Relaxed structures: Fm-3m Ar(100) on P4/nmm SmSF(001)

9 cells of Ar(100) on 8 of SmSF(001), with [01-1] along [110]; the film is strained by −0.4% and −0.4% in the plane and +0.9% along its normal. The learned potential PET-MAD placed the film on the substrate, for up to three pairs of terminations. DFT then relaxed up to 6 Å on each side of the interface, with the rest of the substrate held and the rest of the film rigid, and the same atoms of each slab alone.

The interface (Ar63F48S48Sm48), relaxed in r2SCAN+rVV10:
207
Lattice="7.7325 7.7325 0 -7.7325 7.7325 0 0 0 51.84" pbc="T T F"
S -1.927 3.867 6.687
S 1.939 3.867 6.687
S -5.793 7.734 6.687
S -1.927 7.734 6.687
S 1.939 7.734 6.687
S 5.805 7.734 6.687
S -1.927 11.6 6.687
S 1.939 11.6 6.687
Sm 0.008 1.929 7.616
Sm -3.859 5.796 7.616
Sm 0.008 5.796 7.616
Sm 3.874 5.796 7.616
Sm -3.859 9.662 7.616
Sm 0.008 9.662 7.616
Sm 3.874 9.662 7.616
Sm 0.008 13.528 7.616
F -1.93 1.934 9.121
F -3.859 3.866 9.121
F 0.007 3.866 9.121
F -5.796 5.8 9.121
F -1.93 5.8 9.121
F 1.937 5.8 9.121
F -7.725 7.732 9.121
F -3.859 7.732 9.121
F 0.007 7.732 9.121
F 3.874 7.732 9.121
F -5.796 9.666 9.121
F -1.93 9.666 9.121
F 1.937 9.666 9.121
F -3.859 11.598 9.121
F 0.007 11.598 9.121
F -1.93 13.532 9.121
Sm -1.935 3.866 10.645
Sm 1.931 3.866 10.645
Sm -5.801 7.733 10.645
Sm -1.935 7.733 10.645
Sm 1.931 7.733 10.645
Sm 5.797 7.733 10.645
Sm -1.935 11.599 10.645
Sm 1.931 11.599 10.645
S 0 1.933 11.449
S -3.866 5.799 11.449
S 0 5.799 11.449
S 3.866 5.799 11.449
S -3.866 9.666 11.449
S 0 9.666 11.449
S 3.866 9.666 11.449
S 0 13.532 11.449
S -1.933 3.866 13.468
S 1.933 3.866 13.468
S -5.799 7.733 13.468
S -1.933 7.733 13.468
S 1.933 7.732 13.468
S 5.799 7.732 13.468
S -1.933 11.599 13.468
S 1.933 11.599 13.468
Sm 0 1.933 14.326
Sm -3.866 5.799 14.326
Sm 0 5.799 14.326
Sm 3.866 5.799 14.326
Sm -3.866 9.666 14.326
Sm 0 9.666 14.326
Sm 3.866 9.666 14.326
Sm 0 13.532 14.326
F 0 0 15.885
F -1.933 1.933 15.885
F 1.933 1.933 15.885
F -3.866 3.866 15.885
F 0 3.866 15.885
F 3.866 3.866 15.885
F -5.799 5.799 15.885
F -1.933 5.799 15.885
F 1.933 5.799 15.885
F 5.799 5.799 15.885
F -3.866 7.733 15.885
F 0 7.733 15.885
F 3.866 7.732 15.885
F -1.933 9.666 15.885
F 1.933 9.666 15.885
F 0 11.599 15.885
Sm -1.933 3.866 17.445
Sm 1.933 3.866 17.445
Sm -5.799 7.733 17.445
Sm -1.933 7.733 17.445
Sm 1.933 7.732 17.445
Sm 5.799 7.732 17.445
Sm -1.933 11.599 17.445
Sm 1.933 11.599 17.445
S 0 1.933 18.303
S -3.866 5.799 18.303
S 0 5.799 18.303
S 3.866 5.799 18.303
S -3.866 9.666 18.303
S 0 9.666 18.303
S 3.866 9.666 18.303
S 0 13.532 18.303
S -1.933 3.866 20.322
S 1.933 3.866 20.322
S -5.799 7.733 20.322
S -1.933 7.733 20.322
S 1.933 7.732 20.322
S 5.799 7.732 20.322
S -1.933 11.599 20.322
S 1.933 11.599 20.322
Sm 0.001 1.932 21.183
Sm -3.865 5.802 21.185
Sm 0 5.8 21.182
Sm 3.867 5.8 21.181
Sm -3.865 9.664 21.184
Sm 0 9.665 21.182
Sm 3.867 9.666 21.181
Sm 0 13.534 21.184
F 0 0.001 22.73
F -1.933 1.932 22.729
F 1.934 1.933 22.73
F -3.865 3.866 22.727
F 0.002 3.867 22.727
F 3.868 3.867 22.728
F -5.799 5.8 22.729
F -1.929 5.801 22.731
F 1.935 5.801 22.73
F 5.798 5.801 22.729
F -3.864 7.734 22.73
F 0.003 7.733 22.735
F 3.866 7.733 22.733
F -1.929 9.665 22.732
F 1.935 9.665 22.731
F 0.002 11.598 22.727
Sm -1.931 3.868 24.278
Sm 1.935 3.866 24.277
Sm -5.796 7.734 24.294
Sm -1.927 7.735 24.299
Sm 1.941 7.734 24.281
Sm 5.803 7.735 24.293
Sm -1.931 11.601 24.279
Sm 1.935 11.601 24.278
S 0 1.934 25.223
S -3.864 5.799 25.22
S 0.006 5.792 25.232
S 3.868 5.796 25.232
S -3.863 9.668 25.221
S 0.006 9.675 25.233
S 3.871 9.671 25.233
S 0 13.533 25.222
Ar -1.612 7.727 28.03
Ar -5.736 7.766 27.978
Ar 5.574 7.651 28.234
Ar 2.009 5.85 28.602
Ar 2.094 9.435 28.562
Ar -3.185 10.947 28.621
Ar -3.43 4.63 28.662
Ar 0.103 12.418 28.728
Ar -0.229 3.017 28.757
Ar -3.576 8.018 31.034
Ar -0.64 5.774 31.166
Ar -0.442 9.895 31.215
Ar 0.14 0.235 31.274
Ar 2.2 3.284 31.317
Ar 5.286 5.349 31.399
Ar 5.073 10.339 31.496
Ar 2.269 12.739 31.524
Ar 2.519 7.733 31.606
Ar -0.151 2.678 34.125
Ar -2.729 5.255 34.125
Ar 2.426 5.255 34.125
Ar -5.306 7.832 34.125
Ar -0.151 7.832 34.125
Ar 5.004 7.832 34.125
Ar -2.729 10.41 34.125
Ar 2.426 10.41 34.125
Ar -0.151 12.987 34.125
Ar 2.426 2.678 36.738
Ar -0.151 5.255 36.738
Ar 5.004 5.255 36.738
Ar -2.729 7.832 36.738
Ar 2.426 7.832 36.738
Ar 7.581 7.832 36.738
Ar -0.151 10.41 36.738
Ar 5.004 10.41 36.738
Ar 2.426 12.987 36.738
Ar -0.151 2.678 39.35
Ar -2.729 5.255 39.35
Ar 2.426 5.255 39.35
Ar -5.306 7.832 39.35
Ar -0.151 7.832 39.35
Ar 5.004 7.832 39.35
Ar -2.729 10.41 39.35
Ar 2.426 10.41 39.35
Ar -0.151 12.987 39.35
Ar 2.421 2.669 42.154
Ar -0.156 5.247 42.154
Ar 4.999 5.247 42.154
Ar -2.734 7.824 42.154
Ar 2.421 7.824 42.154
Ar 7.576 7.824 42.154
Ar -0.156 10.402 42.154
Ar 4.999 10.402 42.154
Ar 2.421 12.979 42.154
Ar -0.169 2.658 44.907
Ar -2.746 5.236 44.907
Ar 2.409 5.236 44.907
Ar -5.324 7.813 44.907
Ar -0.169 7.813 44.907
Ar 4.986 7.813 44.907
Ar -2.746 10.39 44.907
Ar 2.409 10.39 44.907
Ar -0.169 12.968 44.907

The strained slab of Fm-3m Ar(100) alone (Ar63), relaxed in r2SCAN+rVV10:
63
Lattice="7.7325 7.7325 0 -7.7325 7.7325 0 0 0 30.24" pbc="T T F"
Ar -0.055 2.689 6.984
Ar -2.638 5.259 6.987
Ar 2.525 5.269 6.994
Ar -5.229 7.833 6.99
Ar -0.054 7.842 6.985
Ar 5.104 7.84 6.99
Ar -2.637 10.404 6.984
Ar 2.515 10.412 6.992
Ar -0.06 12.976 6.99
Ar -0.045 0.113 9.742
Ar -2.618 2.7 9.741
Ar 2.534 2.699 9.744
Ar -5.201 5.262 9.741
Ar -0.042 5.281 9.746
Ar 5.115 5.274 9.743
Ar -2.644 7.831 9.738
Ar 2.543 7.849 9.739
Ar -0.051 10.424 9.733
Ar -0.023 2.716 12.475
Ar -2.6 5.294 12.475
Ar 2.555 5.294 12.475
Ar -5.178 7.871 12.475
Ar -0.023 7.871 12.475
Ar 5.132 7.871 12.475
Ar -2.6 10.449 12.475
Ar 2.555 10.449 12.475
Ar -0.023 13.026 12.475
Ar -0.023 0.139 15.087
Ar -2.6 2.716 15.087
Ar 2.555 2.716 15.087
Ar -5.178 5.294 15.087
Ar -0.023 5.294 15.087
Ar 5.132 5.294 15.087
Ar -2.6 7.871 15.087
Ar 2.555 7.871 15.087
Ar -0.023 10.449 15.087
Ar -0.023 2.716 17.7
Ar -2.6 5.294 17.7
Ar 2.555 5.294 17.7
Ar -5.178 7.871 17.7
Ar -0.023 7.871 17.7
Ar 5.132 7.871 17.7
Ar -2.6 10.449 17.7
Ar 2.555 10.449 17.7
Ar -0.023 13.026 17.7
Ar -0.028 0.131 20.503
Ar -2.606 2.708 20.503
Ar 2.55 2.708 20.503
Ar -5.183 5.286 20.503
Ar -0.028 5.286 20.503
Ar 5.127 5.286 20.503
Ar -2.606 7.863 20.503
Ar 2.549 7.863 20.503
Ar -0.028 10.441 20.503
Ar -0.04 2.697 23.257
Ar -2.618 5.274 23.257
Ar 2.537 5.274 23.257
Ar -5.195 7.852 23.257
Ar -0.04 7.852 23.257
Ar 5.115 7.852 23.257
Ar -2.618 10.429 23.257
Ar 2.537 10.429 23.257
Ar -0.04 13.007 23.257
